Relaxed structures from a DFT study of a vacancy of Ga paired with O in place of N at the 180° domain wall on (10-10) in wurtzite GaN

They can include metastable forms and reference structures, such as a clean host or a free molecule. Learned potentials proposed many of the starting structures, and made any amorphous part.

The defect with the wall at one place (Ga107N107O, charge -2), relaxed in r2SCAN+rVV10:
215
Lattice="10.3488 0 0 0 9.5308 0 0.0003 1.5883 24.8542" pbc="T T T"
N 2.859 2.296 0.974
Ga 4.838 2.295 0.971
N 8.031 2.296 0.973
Ga 10.012 2.295 0.974
N 2.86 5.472 0.979
Ga 4.84 5.472 0.977
N 8.028 5.472 0.974
Ga 10.01 5.472 0.982
N 2.859 8.649 0.975
Ga 4.838 8.649 0.971
N 8.031 8.648 0.974
Ga 10.012 8.649 0.974
Ga 2.23 0.707 1.842
Ga 7.405 0.707 1.841
Ga 2.23 3.883 1.844
Ga 7.404 3.884 1.843
Ga 2.23 7.061 1.844
Ga 7.404 7.061 1.844
N 0.289 0.707 1.871
N 5.463 0.707 1.868
N 0.289 3.882 1.874
N 5.463 3.882 1.87
N 0.289 7.062 1.874
N 5.463 7.062 1.871
N 2.866 0.707 3.694
Ga 4.813 0.707 3.7
N 8.04 0.707 3.695
Ga 9.988 0.708 3.701
N 2.866 3.883 3.695
Ga 4.813 3.883 3.702
N 8.04 3.883 3.696
Ga 9.988 3.882 3.703
N 2.866 7.061 3.696
Ga 4.813 7.061 3.702
N 8.04 7.061 3.696
Ga 9.988 7.061 3.703
N 0.279 2.295 4.612
Ga 2.226 2.295 4.6
N 5.453 2.295 4.612
Ga 7.4 2.295 4.601
N 0.279 5.471 4.61
Ga 2.226 5.471 4.599
N 5.453 5.472 4.611
Ga 7.401 5.472 4.601
Ga 7.401 8.65 4.601
N 0.279 8.651 4.611
Ga 2.226 8.65 4.599
N 5.454 8.65 4.611
N 2.877 2.295 6.437
N 8.05 2.295 6.439
N 2.878 5.47 6.435
N 8.051 5.471 6.439
N 2.878 8.651 6.435
N 8.051 8.65 6.439
Ga 4.817 2.295 6.459
Ga 9.992 2.295 6.458
Ga 4.818 5.471 6.457
Ga 9.992 5.471 6.455
Ga 4.818 8.65 6.457
Ga 9.992 8.651 6.455
N 0.271 0.707 7.33
Ga 2.249 0.707 7.329
N 5.446 0.707 7.333
Ga 7.426 0.707 7.333
N 0.271 3.883 7.329
Ga 2.249 3.883 7.328
N 5.446 3.883 7.333
Ga 7.426 3.883 7.333
N 0.274 7.061 7.319
Ga 2.252 7.061 7.322
N 5.446 7.061 7.329
Ga 7.426 7.061 7.33
Ga 0.336 0.708 9.283
N 2.317 0.707 9.262
Ga 5.512 0.708 9.285
N 7.49 0.708 9.267
Ga 0.336 3.883 9.282
N 2.317 3.883 9.261
Ga 5.512 3.883 9.284
N 7.49 3.882 9.267
Ga 0.337 7.061 9.268
N 2.318 7.061 9.254
Ga 5.513 7.061 9.279
N 7.49 7.061 9.265
Ga 2.942 5.474 10.149
N 10.056 5.478 10.139
Ga 2.942 8.647 10.149
N 10.056 8.643 10.139
Ga 2.938 2.295 10.158
N 4.88 2.295 10.158
Ga 8.117 2.295 10.165
N 10.056 2.295 10.153
N 4.882 5.474 10.152
Ga 8.117 5.472 10.159
N 4.883 8.647 10.152
Ga 8.117 8.649 10.159
Ga 0.344 2.295 12.022
N 2.297 2.295 11.983
Ga 5.529 2.295 12.014
N 7.474 2.295 11.995
Ga 0.355 5.477 11.996
N 2.303 5.478 11.974
Ga 5.531 5.473 12.005
N 7.474 5.471 11.987
Ga 0.355 8.644 11.996
N 2.303 8.643 11.974
Ga 5.531 8.648 12.005
N 7.474 8.65 11.987
Ga 2.927 3.889 12.91
N 4.88 3.89 12.892
Ga 8.123 3.883 12.929
N 10.061 3.906 12.869
Ga 2.933 7.061 12.913
N 4.884 7.061 12.902
Ga 8.112 7.061 12.915
N 10.06 7.061 12.893
Ga 2.927 10.233 12.909
N 4.88 10.231 12.892
Ga 8.123 10.239 12.929
N 10.061 10.215 12.869
N 2.279 3.9 14.719
Ga 5.525 3.888 14.745
N 7.458 3.891 14.749
N 2.296 7.061 14.732
N 7.462 7.061 14.734
N 2.279 10.221 14.719
Ga 5.525 10.233 14.745
N 7.458 10.23 14.749
Ga 0.319 3.858 14.774
Ga 0.344 7.061 14.754
Ga 5.515 7.061 14.755
Ga 0.319 10.263 14.774
N 10.008 2.295 15.504
Ga 2.863 2.295 15.625
N 4.88 2.295 15.571
Ga 8.164 2.295 15.648
N 10.052 5.48 15.643
N 10.052 8.641 15.643
Ga 2.918 5.467 15.665
N 4.87 5.472 15.657
Ga 8.114 5.473 15.662
N 4.87 8.649 15.657
Ga 8.114 8.648 15.662
Ga 2.918 8.655 15.665
N 2.805 2.295 17.492
Ga 4.987 2.295 17.494
O 7.48 2.295 17.49
Ga 0.315 5.424 17.506
N 2.278 5.485 17.485
Ga 5.525 5.476 17.497
N 7.459 5.467 17.482
N 2.278 8.636 17.485
Ga 5.525 8.645 17.497
Ga 0.315 8.697 17.506
N 7.459 8.654 17.482
Ga 2.866 3.913 18.425
Ga 8.172 3.897 18.413
Ga 2.918 7.061 18.399
N 4.873 7.061 18.412
Ga 8.134 7.061 18.393
N 10.065 7.061 18.393
Ga 2.866 10.208 18.425
Ga 8.172 10.225 18.412
N 4.884 3.953 18.457
N 10.018 3.976 18.474
N 10.018 10.144 18.474
N 4.884 10.168 18.457
Ga 0.318 3.873 20.203
Ga 0.328 7.061 20.226
N 2.292 7.061 20.25
Ga 5.52 7.061 20.238
N 7.471 7.061 20.241
Ga 0.318 10.248 20.203
N 2.282 3.889 20.273
Ga 5.528 3.888 20.25
N 7.463 3.872 20.25
N 2.282 10.232 20.273
Ga 5.528 10.234 20.25
N 7.463 10.249 20.25
Ga 2.93 2.295 21.142
Ga 8.125 2.295 21.147
Ga 8.133 5.467 21.133
Ga 8.133 8.654 21.133
N 4.879 2.295 21.172
N 10.059 2.295 21.189
Ga 2.933 5.474 21.151
N 4.884 5.479 21.181
N 10.067 5.483 21.2
Ga 2.933 8.647 21.151
N 4.884 8.643 21.181
N 10.067 8.638 21.2
Ga 0.354 2.295 22.997
N 2.296 2.295 23.005
Ga 5.527 2.295 22.997
N 7.467 2.295 23.005
Ga 0.354 5.477 23.005
N 2.298 5.475 23.01
Ga 5.532 5.475 23.001
N 7.472 5.472 22.995
Ga 0.354 8.644 23.006
N 2.298 8.646 23.01
Ga 5.532 8.646 23.002
N 7.471 8.649 22.995
Ga 2.926 3.884 23.871
N 4.906 3.884 23.895
Ga 8.105 3.885 23.869
N 10.083 3.884 23.903
Ga 2.929 7.061 23.878
N 4.909 7.061 23.903
Ga 8.108 7.061 23.867
N 10.084 7.061 23.917
Ga 2.926 10.238 23.871
N 4.906 10.237 23.896
Ga 8.105 10.236 23.869
N 10.083 10.238 23.904

The defect with the wall at one place (Ga107N107O, charge -2), relaxed in r2SCAN+rVV10:
215
Lattice="10.3488 0 0 0 9.5308 0 0.0003 1.5883 24.8542" pbc="T T T"
N 2.856 2.295 0.97
Ga 4.833 2.295 0.99
N 8.027 2.295 0.966
Ga 10.009 2.295 0.976
N 2.855 5.473 0.972
Ga 4.833 5.473 0.992
N 8.029 5.472 0.971
Ga 10.01 5.473 0.99
N 2.855 8.647 0.972
Ga 4.833 8.647 0.992
N 8.029 8.648 0.971
Ga 10.01 8.647 0.99
N 0.289 0.712 1.847
N 0.289 3.877 1.847
Ga 2.229 0.706 1.865
N 5.463 0.706 1.864
Ga 7.404 0.706 1.862
Ga 2.229 3.884 1.865
N 5.463 3.883 1.864
Ga 7.404 3.883 1.862
N 0.289 7.06 1.86
Ga 2.228 7.06 1.871
N 5.465 7.06 1.867
Ga 7.408 7.06 1.869
N 2.871 0.704 3.692
Ga 4.814 0.704 3.719
N 8.042 0.708 3.69
Ga 9.992 0.711 3.704
N 2.871 3.885 3.692
Ga 4.813 3.885 3.719
N 8.042 3.881 3.69
Ga 9.992 3.878 3.704
N 2.87 7.06 3.699
Ga 4.813 7.06 3.722
N 8.05 7.06 3.696
Ga 10.004 7.06 3.731
N 0.286 2.295 4.599
Ga 2.235 2.295 4.622
N 5.461 2.295 4.611
Ga 7.411 2.295 4.622
N 0.281 5.448 4.578
Ga 2.223 5.473 4.639
N 5.469 5.471 4.61
Ga 7.42 5.471 4.627
Ga 2.223 8.647 4.639
N 5.469 8.649 4.61
Ga 7.42 8.649 4.627
N 0.281 8.672 4.578
N 2.878 2.295 6.441
N 8.054 2.295 6.441
N 2.893 5.465 6.447
N 2.893 8.655 6.447
Ga 4.821 2.295 6.462
Ga 10.011 2.295 6.463
Ga 4.822 5.473 6.462
N 8.055 5.469 6.453
Ga 10.025 5.502 6.486
Ga 4.822 8.647 6.462
Ga 10.025 8.618 6.486
N 8.055 8.651 6.453
N 0.334 7.06 7.205
N 0.294 0.712 7.35
N 0.294 3.878 7.35
Ga 7.431 7.06 7.346
Ga 2.238 0.7 7.373
N 5.473 0.708 7.362
Ga 7.421 0.707 7.367
Ga 2.238 3.889 7.373
N 5.473 3.881 7.362
Ga 7.421 3.883 7.367
Ga 2.18 7.06 7.392
N 5.479 7.06 7.355
N 2.891 0.707 9.195
Ga 4.821 0.705 9.203
N 8.056 0.698 9.189
Ga 10.031 0.653 9.213
N 2.891 3.882 9.195
Ga 4.821 3.884 9.203
N 8.056 3.892 9.189
Ga 10.03 3.937 9.213
N 2.905 7.06 9.198
Ga 4.833 7.06 9.201
O 7.815 7.06 9.198
N 0.273 2.295 10.092
Ga 2.212 2.295 10.094
N 5.477 2.295 10.117
Ga 7.431 2.295 10.101
Ga 2.172 5.492 10.097
N 5.476 5.465 10.121
Ga 7.428 5.452 10.121
Ga 2.173 8.628 10.097
N 5.476 8.655 10.121
Ga 7.428 8.668 10.121
N 0.322 5.377 10.179
N 0.322 8.744 10.18
N 2.871 2.295 11.947
Ga 4.819 2.295 11.94
N 8.057 2.295 11.947
Ga 10.023 2.295 11.928
Ga 4.819 5.472 11.943
N 8.052 5.48 11.95
Ga 10.026 5.484 11.899
Ga 4.82 8.648 11.943
N 8.052 8.64 11.95
Ga 10.026 8.636 11.9
N 2.888 5.476 11.959
N 2.889 8.644 11.959
Ga 2.212 3.891 12.834
Ga 7.414 3.884 12.842
Ga 2.227 7.06 12.842
Ga 7.41 7.06 12.849
Ga 2.212 10.228 12.834
Ga 7.414 10.236 12.842
N 0.275 3.874 12.902
N 5.465 3.88 12.871
N 0.286 7.06 12.889
N 5.465 7.06 12.874
N 0.275 10.245 12.902
N 5.465 10.24 12.871
N 2.874 3.882 14.7
Ga 4.813 3.883 14.696
N 8.047 3.883 14.701
Ga 9.993 3.879 14.708
N 2.876 7.06 14.709
Ga 4.814 7.06 14.698
N 8.051 7.06 14.704
Ga 9.997 7.06 14.698
N 2.874 10.238 14.7
Ga 4.813 10.237 14.696
N 8.047 10.237 14.701
Ga 9.993 10.241 14.708
N 0.259 2.295 15.621
Ga 2.238 2.295 15.571
N 5.439 2.295 15.596
Ga 7.417 2.295 15.57
N 0.262 5.471 15.608
Ga 2.241 5.47 15.572
N 5.441 5.471 15.595
Ga 7.42 5.472 15.572
N 0.262 8.649 15.607
N 5.441 8.649 15.595
Ga 7.42 8.648 15.572
Ga 2.241 8.65 15.571
Ga 0.336 2.295 17.54
N 2.316 2.295 17.533
Ga 5.506 2.295 17.527
N 7.487 2.295 17.528
Ga 0.334 5.471 17.532
N 2.314 5.471 17.532
Ga 5.507 5.471 17.526
N 7.487 5.471 17.529
Ga 0.334 8.649 17.532
N 2.314 8.649 17.532
Ga 5.507 8.649 17.526
N 7.487 8.649 17.529
Ga 2.941 3.883 18.401
N 4.883 3.883 18.425
Ga 8.116 3.883 18.4
N 10.056 3.884 18.433
Ga 2.941 7.06 18.399
N 4.883 7.06 18.424
Ga 8.116 7.06 18.399
N 10.056 7.06 18.43
Ga 2.941 10.237 18.401
N 4.883 10.237 18.425
Ga 8.116 10.237 18.399
N 10.056 10.235 18.432
Ga 0.358 3.884 20.262
N 2.306 3.883 20.255
Ga 5.532 3.883 20.259
N 7.479 3.883 20.253
Ga 0.358 7.06 20.26
N 2.306 7.06 20.253
Ga 5.532 7.06 20.258
N 7.479 7.06 20.252
Ga 0.358 10.236 20.262
N 2.306 10.237 20.255
Ga 5.532 10.237 20.259
N 7.479 10.237 20.252
Ga 2.945 2.294 21.16
N 4.892 2.294 21.17
Ga 8.12 2.294 21.158
N 10.067 2.294 21.17
Ga 2.945 5.472 21.16
N 4.893 5.472 21.17
Ga 8.12 5.472 21.158
N 10.067 5.473 21.171
Ga 2.945 8.648 21.16
N 4.893 8.648 21.17
Ga 8.12 8.648 21.159
N 10.067 8.648 21.172
Ga 0.353 2.293 23.016
N 2.295 2.294 22.999
Ga 5.528 2.294 23.017
N 7.468 2.293 22.996
Ga 0.353 5.473 23.016
N 2.295 5.472 22.998
Ga 5.528 5.472 23.017
N 7.468 5.473 22.996
Ga 0.354 8.648 23.018
N 2.295 8.648 22.998
Ga 5.528 8.648 23.018
N 7.469 8.648 22.997
Ga 2.921 3.883 23.891
N 4.901 3.883 23.892
Ga 8.093 3.883 23.886
N 10.071 3.883 23.881
Ga 2.921 7.06 23.893
N 4.901 7.06 23.894
Ga 8.096 7.06 23.89
N 10.074 7.06 23.891
Ga 2.921 10.236 23.892
N 4.901 10.236 23.893
Ga 8.096 10.236 23.89
N 10.074 10.236 23.891

The defect with the wall at one place (Ga107N107O, charge -2), relaxed in r2SCAN+rVV10:
215
Lattice="10.3488 0 0 0 9.5308 0 0.0003 1.5883 24.8542" pbc="T T T"
N 2.854 2.294 0.966
Ga 4.833 2.294 0.98
N 8.027 2.294 0.968
Ga 10.007 2.293 0.978
N 2.854 5.473 0.966
Ga 4.833 5.473 0.98
N 8.027 5.473 0.968
Ga 10.007 5.474 0.978
N 2.854 8.649 0.967
Ga 4.834 8.649 0.981
N 8.027 8.649 0.968
Ga 10.007 8.649 0.981
Ga 2.226 3.884 1.847
N 0.285 0.706 1.859
Ga 2.226 0.706 1.852
N 5.46 0.706 1.862
Ga 7.401 0.706 1.855
N 0.286 3.884 1.85
N 5.46 3.883 1.857
Ga 7.4 3.883 1.851
N 0.285 7.061 1.86
Ga 2.226 7.061 1.852
N 5.46 7.061 1.862
Ga 7.401 7.061 1.855
N 2.864 0.706 3.687
Ga 4.811 0.705 3.71
N 8.039 0.705 3.692
Ga 9.987 0.704 3.71
N 2.865 3.883 3.681
Ga 4.811 3.883 3.704
N 8.037 3.883 3.688
Ga 9.984 3.883 3.696
N 2.864 7.061 3.688
Ga 4.811 7.062 3.711
N 8.038 7.061 3.692
Ga 9.987 7.062 3.71
N 0.278 2.301 4.587
Ga 2.223 2.297 4.603
N 5.454 2.297 4.6
Ga 7.4 2.294 4.61
N 0.278 5.466 4.588
Ga 2.223 5.47 4.603
N 5.454 5.47 4.6
Ga 7.4 5.473 4.611
N 0.276 8.649 4.602
Ga 2.221 8.649 4.611
N 5.454 8.649 4.606
Ga 7.402 8.649 4.619
N 2.88 2.3 6.424
N 8.05 2.296 6.436
N 2.88 5.467 6.424
N 8.05 5.471 6.436
N 2.879 8.649 6.433
N 8.052 8.649 6.444
Ga 4.817 2.296 6.459
Ga 9.994 2.299 6.451
Ga 4.817 5.471 6.459
Ga 9.994 5.468 6.451
Ga 4.816 8.649 6.469
Ga 9.998 8.649 6.483
N 0.282 0.726 7.291
Ga 2.238 0.714 7.324
N 5.451 0.712 7.318
N 0.273 3.883 7.316
Ga 2.247 3.883 7.33
N 5.443 3.883 7.327
Ga 7.423 3.883 7.338
N 0.282 7.041 7.291
Ga 2.238 7.053 7.324
N 5.451 7.054 7.318
Ga 7.431 0.706 7.35
Ga 7.431 7.061 7.35
N 2.301 0.722 9.245
N 2.302 7.045 9.245
Ga 0.312 0.684 9.296
Ga 5.505 0.714 9.28
N 7.459 0.716 9.284
Ga 0.332 3.883 9.284
N 2.314 3.883 9.257
Ga 5.5 3.883 9.288
N 7.476 3.883 9.265
Ga 0.312 7.083 9.296
Ga 5.505 7.052 9.28
N 7.459 7.051 9.284
N 9.99 8.649 9.968
N 10.048 2.301 10.14
N 10.048 5.465 10.14
Ga 2.876 8.649 10.113
N 4.873 8.649 10.07
Ga 8.158 8.649 10.128
Ga 2.921 2.291 10.155
N 4.864 2.297 10.161
Ga 8.119 2.295 10.153
Ga 2.921 5.476 10.155
N 4.863 5.469 10.161
Ga 8.119 5.471 10.153
Ga 0.32 2.247 12.009
N 2.279 2.308 11.983
Ga 5.533 2.3 12.004
N 7.463 2.29 11.98
Ga 0.32 5.52 12.009
N 2.279 5.458 11.983
Ga 5.533 5.467 12.004
N 7.463 5.476 11.98
N 2.812 8.649 11.988
Ga 4.981 8.649 11.999
O 7.482 8.649 11.987
Ga 2.917 3.883 12.897
N 4.874 3.883 12.911
Ga 8.133 3.883 12.891
N 10.065 3.883 12.889
Ga 2.863 7.031 12.922
Ga 8.17 7.05 12.907
Ga 8.17 10.248 12.907
Ga 2.863 10.266 12.922
N 4.884 6.989 12.955
N 10.018 6.971 12.967
N 4.884 10.308 12.955
N 10.018 10.326 12.967
Ga 0.328 3.883 14.722
N 2.291 3.883 14.748
Ga 5.52 3.883 14.736
N 7.47 3.883 14.739
Ga 0.317 7.072 14.696
Ga 5.529 7.056 14.746
N 7.462 7.072 14.747
Ga 0.317 10.225 14.696
Ga 5.529 10.241 14.746
N 7.462 10.225 14.747
N 2.28 7.055 14.771
N 2.28 10.243 14.771
Ga 8.126 2.289 15.638
Ga 8.126 5.477 15.638
Ga 2.922 8.649 15.646
Ga 2.926 2.296 15.656
N 4.88 2.301 15.677
N 10.063 2.305 15.694
Ga 2.926 5.47 15.656
N 4.88 5.466 15.677
N 10.063 5.461 15.695
N 4.875 8.649 15.668
Ga 8.118 8.649 15.651
N 10.055 8.649 15.685
Ga 0.349 2.3 17.493
N 2.302 2.298 17.512
Ga 5.527 2.297 17.489
N 7.475 2.295 17.496
Ga 0.349 5.467 17.494
N 2.302 5.469 17.512
Ga 5.527 5.469 17.489
N 7.475 5.472 17.496
Ga 0.35 8.649 17.485
N 2.301 8.649 17.507
Ga 5.523 8.649 17.484
N 7.471 8.649 17.505
Ga 2.942 3.883 18.411
N 4.892 3.883 18.427
Ga 8.119 3.883 18.398
N 10.065 3.883 18.441
Ga 2.94 7.06 18.404
N 4.89 7.06 18.421
Ga 8.117 7.059 18.4
N 10.065 7.06 18.428
Ga 2.94 10.237 18.404
N 4.89 10.238 18.42
Ga 8.117 10.238 18.4
N 10.065 10.237 18.427
Ga 5.53 3.883 20.247
Ga 0.353 7.06 20.246
Ga 5.529 7.06 20.243
Ga 0.353 10.237 20.246
Ga 5.529 10.237 20.243
Ga 0.354 3.883 20.254
N 2.305 3.883 20.26
N 7.48 3.883 20.251
N 2.305 7.06 20.255
N 7.479 7.059 20.252
N 2.305 10.237 20.255
N 7.479 10.238 20.251
Ga 2.948 2.294 21.155
N 4.894 2.294 21.171
Ga 8.123 2.295 21.152
N 10.068 2.293 21.176
Ga 2.948 5.473 21.155
N 4.894 5.473 21.171
Ga 8.123 5.471 21.152
N 10.068 5.473 21.176
Ga 2.947 8.649 21.153
N 4.894 8.649 21.169
Ga 8.122 8.649 21.151
N 10.068 8.649 21.173
Ga 0.355 2.293 23.01
N 2.296 2.294 22.998
Ga 5.53 2.294 23.008
N 7.471 2.295 22.996
Ga 0.354 5.473 23.011
N 2.296 5.472 22.999
Ga 5.53 5.472 23.008
N 7.471 5.472 22.996
Ga 0.354 8.649 23.008
N 2.296 8.649 22.997
Ga 5.529 8.649 23.006
N 7.47 8.649 22.995
Ga 2.924 3.883 23.88
N 4.903 3.883 23.89
Ga 8.097 3.883 23.88
N 10.076 3.882 23.89
Ga 2.924 7.061 23.88
N 4.903 7.061 23.89
Ga 8.097 7.061 23.88
N 10.076 7.062 23.891
Ga 2.924 10.237 23.881
N 4.903 10.237 23.891
Ga 8.098 10.237 23.881
N 10.077 10.236 23.892

The defect with the wall at one place (Ga107N107O, charge -2), relaxed in r2SCAN+rVV10:
215
Lattice="10.3488 0 0 0 9.5308 0 0.0003 1.5883 24.8542" pbc="T T T"
N 2.846 2.294 0.967
Ga 4.825 2.294 0.982
N 8.019 2.294 0.967
Ga 10 2.293 0.979
N 2.846 5.472 0.967
Ga 4.825 5.472 0.982
N 8.019 5.472 0.967
Ga 10 5.473 0.979
N 2.846 8.648 0.967
Ga 4.826 8.648 0.982
N 8.019 8.648 0.966
Ga 10 8.648 0.981
N 0.276 0.705 1.861
Ga 2.217 0.705 1.854
N 5.451 0.706 1.865
Ga 7.392 0.705 1.854
N 0.277 3.883 1.854
Ga 2.218 3.883 1.853
N 5.45 3.883 1.865
Ga 7.391 3.883 1.853
N 0.276 7.06 1.861
Ga 2.217 7.06 1.854
N 5.451 7.06 1.865
Ga 7.392 7.06 1.854
N 2.85 0.705 3.69
Ga 4.796 0.705 3.711
N 8.024 0.705 3.691
Ga 9.973 0.705 3.709
N 2.851 3.883 3.689
Ga 4.795 3.883 3.711
N 8.023 3.883 3.691
Ga 9.971 3.883 3.698
N 2.85 7.061 3.69
Ga 4.796 7.061 3.712
N 8.024 7.061 3.691
Ga 9.973 7.061 3.709
N 0.263 2.3 4.592
Ga 2.212 2.293 4.619
N 5.437 2.294 4.609
Ga 7.387 2.293 4.618
N 0.263 5.466 4.592
Ga 2.212 5.472 4.619
N 5.437 5.472 4.609
Ga 7.387 5.473 4.618
N 0.262 8.648 4.603
Ga 2.211 8.648 4.622
N 5.439 8.648 4.61
Ga 7.39 8.648 4.623
N 2.85 2.291 6.441
N 8.02 2.293 6.443
Ga 9.975 2.298 6.447
N 2.85 5.475 6.441
N 8.02 5.473 6.443
Ga 9.975 5.468 6.447
N 2.848 8.648 6.443
N 8.026 8.648 6.446
Ga 4.796 2.292 6.462
Ga 4.796 5.473 6.462
Ga 4.795 8.648 6.462
Ga 9.984 8.648 6.47
N 0.256 0.726 7.326
N 0.262 3.883 7.344
N 0.256 7.04 7.326
Ga 2.196 0.7 7.385
N 5.44 0.704 7.359
Ga 7.389 0.702 7.379
Ga 2.208 3.883 7.361
N 5.436 3.883 7.36
Ga 7.381 3.883 7.363
Ga 2.196 7.066 7.385
N 5.44 7.061 7.359
Ga 7.389 7.064 7.379
N 2.858 0.696 9.195
Ga 4.785 0.704 9.213
N 8.031 0.698 9.206
Ga 9.992 0.678 9.233
N 2.86 3.883 9.183
Ga 4.796 3.883 9.222
N 8.036 3.883 9.182
Ga 9.985 3.883 9.213
N 2.858 7.07 9.195
Ga 4.785 7.061 9.213
N 8.031 7.068 9.206
Ga 9.992 7.088 9.233
N 0.265 8.648 9.977
N 0.255 2.298 10.067
Ga 2.225 2.285 10.073
N 5.432 2.293 10.082
Ga 7.415 2.293 10.08
N 0.256 5.467 10.067
Ga 2.225 5.48 10.073
N 5.432 5.473 10.082
Ga 7.415 5.473 10.08
N 5.469 8.648 10.084
Ga 7.407 8.648 10.12
Ga 2.108 8.648 10.169
N 2.882 8.648 11.895
Ga 4.905 8.648 11.921
Ga 0.316 2.251 12.031
N 2.31 2.307 12.005
Ga 5.519 2.289 12.037
N 7.486 2.281 12.01
Ga 0.316 5.515 12.031
N 2.31 5.458 12.005
Ga 5.519 5.477 12.037
N 7.485 5.484 12.01
O 7.567 8.648 12.018
Ga 2.937 3.883 12.883
N 4.884 3.883 12.912
Ga 8.144 3.883 12.876
N 10.069 3.883 12.889
Ga 2.881 7.035 12.904
N 4.882 7.013 12.945
Ga 8.217 7.05 12.895
Ga 8.217 10.246 12.895
Ga 2.881 10.262 12.904
N 4.882 10.283 12.945
N 10.061 6.99 12.963
N 10.061 10.307 12.963
Ga 0.346 3.883 14.723
N 2.307 3.883 14.741
Ga 5.539 3.883 14.739
N 7.486 3.883 14.733
Ga 0.34 7.072 14.701
Ga 5.549 7.066 14.731
N 7.484 7.072 14.735
Ga 0.34 10.224 14.701
Ga 5.549 10.23 14.731
N 7.484 10.224 14.735
N 2.299 7.062 14.758
N 2.299 10.235 14.758
Ga 2.942 2.293 15.644
Ga 8.137 2.288 15.631
Ga 2.942 5.472 15.644
Ga 8.137 5.478 15.631
Ga 2.942 8.648 15.644
Ga 8.132 8.648 15.644
N 4.896 2.294 15.666
N 10.077 2.304 15.69
N 4.896 5.471 15.666
N 10.077 5.461 15.69
N 4.894 8.648 15.665
N 10.07 8.648 15.684
Ga 0.36 2.299 17.491
N 2.313 2.296 17.503
Ga 5.537 2.295 17.482
N 7.486 2.293 17.491
Ga 0.36 5.466 17.491
N 2.313 5.47 17.503
Ga 5.537 5.471 17.482
N 7.486 5.472 17.491
Ga 0.361 8.648 17.484
N 2.313 8.648 17.503
Ga 5.536 8.648 17.482
N 7.483 8.648 17.5
Ga 2.951 3.883 18.402
N 4.901 3.883 18.419
Ga 8.127 3.883 18.393
N 10.073 3.883 18.437
Ga 2.949 7.059 18.4
N 4.899 7.059 18.417
Ga 8.126 7.059 18.396
N 10.074 7.059 18.425
Ga 2.949 10.237 18.4
N 4.899 10.237 18.417
Ga 8.126 10.238 18.396
N 10.074 10.237 18.425
Ga 5.534 3.883 20.242
N 7.484 3.883 20.246
Ga 0.358 7.059 20.245
Ga 5.534 7.059 20.241
N 7.484 7.059 20.248
Ga 0.358 10.237 20.245
Ga 5.534 10.237 20.241
N 7.484 10.237 20.248
Ga 0.359 3.883 20.251
N 2.311 3.883 20.253
N 2.31 7.059 20.251
N 2.31 10.237 20.251
Ga 8.125 2.295 21.149
Ga 8.125 5.471 21.149
Ga 8.125 8.648 21.148
Ga 2.951 2.294 21.152
N 4.897 2.294 21.169
N 10.071 2.293 21.174
Ga 2.951 5.471 21.152
N 4.897 5.471 21.169
N 10.071 5.472 21.175
Ga 2.95 8.648 21.151
N 4.897 8.648 21.168
N 10.071 8.648 21.171
Ga 0.354 2.293 23.01
N 2.296 2.294 22.995
Ga 5.528 2.294 23.007
N 7.47 2.294 22.993
Ga 0.354 5.472 23.011
N 2.296 5.471 22.996
Ga 5.528 5.471 23.008
N 7.47 5.471 22.993
Ga 0.353 8.648 23.008
N 2.296 8.648 22.994
Ga 5.528 8.648 23.007
N 7.47 8.648 22.992
Ga 2.921 3.883 23.88
N 4.901 3.883 23.892
Ga 8.094 3.883 23.879
N 10.074 3.882 23.891
Ga 2.921 7.06 23.88
N 4.901 7.06 23.892
Ga 8.094 7.06 23.878
N 10.074 7.061 23.891
Ga 2.921 10.236 23.88
N 4.901 10.236 23.892
Ga 8.095 10.236 23.879
N 10.074 10.236 23.893
